Relaxed surfaces of PbSn3O8 (P2/m)

Miller indices refer to the conventional cell with roughly a = 9.6 Å, b = 3.2 Å, c = 4.8 Å, beta = 90.3°. A slab's termination, or an adsorbate's site, needn't be the most stable one. Unless it was free, the lattice is the bulk crystal's, which may come from another functional.

A (100) slab (16 O, 2 Pb and 6 Sn atoms), relaxed in r2SCAN+rVV10 with the first 13 atoms held:
24
Lattice="3.2411 0 0 0 4.7949 0 0 0 33.101" pbc="T T F"
O 0 1.473 11.894
Sn 1.621 2.41 12.8
O 0 3.31 13.712
O 1.621 0.995 14.284
Pb 0 0.015 15.274
O 1.621 3.831 16.265
O 0 1.515 16.836
Sn 1.621 2.416 17.749
O 0 3.352 18.655
O 1.621 0.948 19.179
Sn 0 0.023 20.088
O 1.621 3.893 20.996
O 0 1.488 21.52
O 0 1.739 7.065
Sn 1.621 2.34 8.086
O 0 3.449 8.943
O 1.621 0.971 9.573
Sn 0 0.009 10.459
O 1.621 3.872 11.361
Sn 1.621 2.428 22.425
O 0 3.377 23.301
O 1.621 1.139 24.011
Pb 0 4.779 24.921
O 1.621 4.112 26.045

A (201) slab (24 O, 3 Pb and 9 Sn atoms), relaxed in r2SCAN+rVV10:
36
Lattice="3.2411 0 0 0 13.5771 0 0 0 23.9195" pbc="T T F"
O 0 10.251 7.215
O 0 3.265 7.309
O 1.621 5.421 8.272
O 1.621 8.099 8.275
Sn 1.621 10.209 8.377
O 1.621 1.214 8.499
Sn 1.621 3.317 8.47
Pb 0 6.758 8.534
O 1.621 12.314 8.455
Sn 0 13.552 8.714
O 0 10.162 9.8
O 0 3.372 9.908
O 0 6.69 10.642
O 0 13.574 10.693
O 1.621 2.037 11.948
Sn 1.621 6.695 11.923
O 1.621 8.71 11.938
Sn 1.621 0.015 11.996
Sn 0 3.355 11.96
O 1.621 4.674 11.971
Pb 0 10.144 11.96
O 1.621 11.578 11.981
O 0 6.714 13.226
O 0 0.02 13.277
O 0 3.338 14.012
O 0 10.126 14.119
Sn 0 6.736 15.206
Sn 1.621 3.394 15.45
O 1.621 5.496 15.42
Pb 0 13.53 15.386
O 1.621 7.974 15.465
Sn 1.621 10.079 15.543
O 1.621 1.29 15.647
O 1.621 12.189 15.645
O 0 3.446 16.611
O 0 10.037 16.705

A (20-1) slab (32 O, 4 Pb and 12 Sn atoms), relaxed in r2SCAN+rVV10:
48
Lattice="3.2411 0 0 0 13.5986 0 0 0 27.3883" pbc="T T F"
O 1.621 10.233 7.087
O 1.621 3.401 7.217
Sn 0 3.4 8.37
O 0 7.967 8.386
Pb 0 10.217 8.361
O 0 1.32 8.549
O 0 5.49 8.502
O 0 12.452 8.491
Sn 1.621 6.745 8.718
Sn 1.621 0.074 8.81
O 1.621 3.387 9.815
O 1.621 10.231 9.882
O 1.621 6.85 10.698
O 1.621 0.022 10.798
Sn 1.621 3.377 11.821
O 0 4.678 11.92
Sn 1.621 10.27 11.907
O 0 2.064 11.964
O 0 8.978 11.999
O 0 11.582 11.996
Sn 0 0.026 12.134
Pb 0 6.823 12.131
O 1.621 0.015 13.398
O 1.621 6.827 13.491
O 1.621 3.436 13.898
O 1.621 10.249 13.99
Pb 0 3.44 15.257
Sn 0 10.238 15.254
O 0 1.285 15.389
O 0 8.199 15.425
O 0 12.28 15.392
O 0 5.586 15.468
Sn 1.621 13.592 15.481
Sn 1.621 6.886 15.567
O 1.621 10.242 16.59
O 1.621 3.414 16.69
O 1.621 0.032 17.506
O 1.621 6.876 17.573
Sn 1.621 10.189 18.578
Sn 1.621 3.519 18.67
O 0 8.944 18.839
O 0 4.774 18.886
O 0 11.411 18.897
Pb 0 0.047 19.027
O 0 2.297 19.002
Sn 0 6.863 19.019
O 1.621 6.862 20.172
O 1.621 0.031 20.301
